Relaxed surfaces of BiBaSr2I3 (P3121)

Miller indices refer to the conventional cell with roughly a = 9.7 Å, c = 11.9 Å. A slab's termination, or an adsorbate's site, needn't be the most stable one. Unless it was free, the lattice is the bulk crystal's, which may come from another functional.

A (10-11) slab (6 Ba, 6 Bi, 18 I and 12 Sr atoms), relaxed in r2SCAN with the first 21 atoms held:
42
Lattice="9.6778 0 0 4.8389 14.5165 0 0 0 26.211" pbc="T T F"
I 5.623 4.003 11.302
I 10.535 13.761 11.313
Sr 8.069 1.641 11.408
Sr 3.23 6.423 11.362
I 5.613 8.787 11.38
Ba 8.047 11.29 11.385
I 5.613 13.794 11.39
I 10.462 4.061 11.468
I 10.535 8.82 11.457
Bi 3.181 6.496 14.743
I 3.124 1.613 14.807
Bi 8.155 1.613 14.807
Ba 5.654 4.041 14.794
Sr 10.484 4.065 14.824
I 8.12 6.513 14.843
Sr 5.641 8.842 14.784
Sr 10.48 8.9 14.829
I 12.959 11.228 14.77
Sr 5.646 13.677 14.789
Ba 10.493 13.701 14.819
Bi 8.02 11.245 14.87
I 3.269 1.552 7.424
I 7.961 6.45 7.4
I 12.951 11.355 7.479
Bi 8.003 11.346 7.898
Bi 8.016 1.567 8.012
Sr 5.651 3.99 8.018
Ba 10.487 4.017 7.979
Bi 3.32 6.447 7.99
Sr 5.645 8.899 8.049
Ba 10.491 8.881 7.951
Sr 10.469 13.698 8.015
Sr 5.619 13.744 8.059
Sr 8.088 1.562 18.02
Ba 3.22 6.465 18.128
Sr 8.046 11.332 18.065
I 10.428 3.966 18.186
I 5.711 8.922 18.165
I 10.452 8.987 18.194
I 5.634 13.696 18.172
I 5.714 3.943 18.298
I 10.488 13.717 18.323

A (10-12) slab (9 Ba, 9 Bi, 27 I and 18 Sr atoms), relaxed in r2SCAN:
63
Lattice="9.6778 0 0 0 20.5296 0 0 0 30.492" pbc="T T F"
I 4.791 1.234 7.65
I 8.275 14.118 7.962
Sr 0.917 11.988 8.317
Bi 3.247 13.836 8.934
Sr 3.239 3.573 9.06
I 0.72 5.612 9.48
I 5.652 5.571 9.627
Ba 5.768 15.949 9.573
Sr 0.861 16.023 9.71
I 3.188 18.3 10.362
Ba 7.95 7.873 10.538
Bi 8.2 18.264 10.451
Ba 5.717 0.089 10.817
I 0.93 10.123 10.965
I 5.704 10.304 11.291
Sr 0.801 20.41 11.44
Bi 3.145 2.299 12.001
I 8.139 2.314 12.029
Sr 3.348 12.591 12.007
Sr 0.798 4.596 12.762
I 0.674 14.687 12.766
Sr 5.645 4.482 12.89
I 5.651 14.863 12.922
I 3.281 6.788 13.543
Sr 8.072 17.115 13.581
Bi 8.026 6.761 13.673
Ba 0.834 9.118 14.441
Sr 5.643 9.116 14.406
I 5.727 19.375 14.393
I 0.836 19.262 14.528
Ba 3.291 1.14 15.246
Bi 3.306 11.405 15.246
I 7.987 11.405 15.246
I 0.836 3.548 15.964
I 5.727 3.434 16.099
Ba 0.834 13.692 16.05
Sr 5.643 13.694 16.086
Bi 8.026 16.049 16.819
Sr 8.072 5.694 16.911
I 3.281 16.021 16.949
I 5.651 7.947 17.57
Sr 5.645 18.328 17.602
I 0.674 8.123 17.726
Sr 0.798 18.214 17.73
Sr 3.348 10.218 18.485
Bi 3.145 20.51 18.491
I 8.139 20.496 18.463
Sr 0.801 2.4 19.052
I 5.704 12.506 19.201
I 0.93 12.687 19.527
Ba 5.717 2.191 19.675
Bi 8.2 4.546 20.041
Ba 7.95 14.937 19.954
I 3.188 4.51 20.13
Sr 0.861 6.786 20.782
Ba 5.768 6.861 20.919
I 5.652 17.239 20.865
I 0.72 17.198 21.012
Sr 3.239 19.237 21.432
Bi 3.247 8.974 21.558
Sr 0.917 10.822 22.175
I 8.275 8.692 22.53
I 4.791 1.046 22.842

A (20-21) slab (9 Ba, 9 Bi, 27 I and 18 Sr atoms), relaxed in r2SCAN with the first 28 atoms held:
63
Lattice="9.6778 0 0 4.8389 25.1431 0 0 0 29.6858" pbc="T T F"
Sr 0.807 2.292 12.573
Ba 5.654 2.323 12.596
Sr 8.069 14.933 12.596
I 5.696 12.601 13.156
I 10.451 12.654 13.221
I 12.959 25.073 13.222
Bi 8.02 25.117 13.313
Ba 3.208 10.243 13.898
Sr 5.641 22.781 13.884
Sr 10.48 22.849 13.912
Bi 12.859 20.513 14.483
I 10.451 7.833 14.575
I 5.696 7.886 14.64
I 8.12 20.556 14.575
Sr 8.069 5.553 15.201
Ba 5.654 18.164 15.2
Sr 10.484 18.195 15.223
I 0.784 3.209 15.802
I 5.623 3.31 15.945
I 3.124 15.831 15.874
Bi 8.155 15.831 15.874
Sr 3.23 0.965 16.547
Ba 5.654 13.497 16.547
Sr 10.484 13.466 16.524
I 5.696 23.775 17.107
I 8.12 11.105 17.173
I 10.451 23.828 17.172
Bi 3.181 11.149 17.264
I 6.602 5.901 7.657
Sr 7.999 3.415 8.95
I 5.657 1.211 9.229
I 0.874 1.405 9.269
Ba 8.027 24.085 10.098
Sr 10.591 11.21 10.214
Bi 3.125 9.18 10.559
I 8.092 9.378 10.619
I 5.563 21.703 10.672
I 10.516 21.729 10.69
Ba 5.638 6.97 10.848
Sr 10.461 7.038 11.376
Sr 12.87 19.519 11.448
I 3.129 4.607 11.8
I 5.662 17.149 11.807
Bi 8.154 4.632 11.941
I 10.496 17.143 11.954
Sr 10.478 8.816 17.743
Sr 5.635 8.867 17.745
Ba 12.934 21.483 17.93
Bi 8.02 6.609 18.433
I 5.721 19.118 18.588
Sr 7.859 16.816 18.896
I 10.517 18.804 18.924
Sr 5.654 4.331 19.082
Ba 10.487 4.318 19.124
I 3.28 6.807 19.051
Bi 3.3 2.009 19.723
I 6.426 14.287 19.958
Sr 10.487 24.925 20.396
I 7.986 2.228 20.455
Ba 5.681 24.831 20.514
Bi 12.819 22.672 21.132
Sr 10.475 20.778 21.603
I 8.179 22.91 21.992

A (11-23) slab (12 Ba, 12 Bi, 36 I and 24 Sr atoms), relaxed in r2SCAN with the first 42 atoms held:
84
Lattice="16.7625 0 0 8.3812 18.7408 0 0 0 29.6322" pbc="T T F"
I 15.321 0.605 12.443
I 12.623 13.09 12.449
Ba 8.381 3.762 12.507
Sr 11.173 10.015 12.55
Sr 13.971 16.216 12.493
I 6.896 0.585 12.551
I 18.248 6.832 12.551
I 9.823 6.942 12.554
I 20.902 13.181 12.56
Sr 12.574 1.854 14.018
I 13.963 4.909 14.028
Bi 5.51 5.032 14.021
Sr 6.98 8.097 14.021
I 16.762 11.323 13.985
Bi 11.253 17.526 14.021
Sr 4.188 1.9 14.075
Ba 15.35 8.114 14.055
Bi 8.381 11.175 14.106
Ba 9.794 14.361 14.055
Sr 18.164 14.391 14.078
I 19.562 17.494 14.139
I 4.241 9.342 15.51
I 15.321 15.597 15.503
Ba 16.762 0.014 15.568
I 9.866 3.084 15.611
I 1.441 3.194 15.614
Sr 19.554 6.267 15.61
I 12.521 9.433 15.621
Sr 5.59 12.467 15.553
I 23.659 15.578 15.611
I 8.381 7.575 17.045
I 5.581 1.161 17.089
Bi 13.891 1.284 17.081
Sr 15.361 4.349 17.081
Ba 6.969 4.365 17.115
Sr 9.783 10.642 17.138
Ba 18.175 10.612 17.115
Bi 19.634 13.778 17.081
Sr 12.574 16.846 17.078
Sr 20.951 16.893 17.135
Bi 16.762 7.426 17.166
I 11.181 13.745 17.2
Ba 18.084 3.089 7.934
Bi 19.55 6.335 8.005
Bi 22.117 12.568 7.979
Bi 24.943 18.728 8.023
Sr 20.779 9.479 8.132
Sr 23.549 15.682 8.092
I 20.601 16.993 8.891
I 14.98 4.459 9.011
I 17.808 10.842 8.988
Ba 16.673 7.533 9.378
Sr 13.937 1.216 9.504
Sr 19.484 13.776 9.538
I 12.655 16.923 9.642
I 5.877 8.517 10.849
Sr 9.885 18.076 10.788
Sr 4.017 5.677 10.919
Ba 6.854 11.902 10.905
I 8.494 14.954 10.875
I 2.875 2.514 11.037
Bi 13.83 8.792 11.018
Sr 15.361 11.882 11.036
Ba 18.093 18.085 10.973
Bi 11.213 2.549 11.071
Sr 12.6 5.629 11.07
Bi 16.777 14.909 11.131
Sr 11.318 2.499 18.386
I 15.221 11.813 18.629
I 7.037 11.868 18.606
I 12.542 5.542 18.684
I 4.109 5.603 18.676
Sr 14.229 8.604 18.67
Ba 16.958 14.909 18.719
I 9.994 18.044 18.727
I 18.291 18.31 18.825
Ba 15.55 0.538 19.966
Sr 20.977 13.065 19.955
Sr 18.113 6.924 20.052
I 22.375 16.226 20.14
I 16.706 3.761 20.16
I 19.74 9.905 20.173
I 15.459 8.005 21.564
I 18.503 14.256 21.631
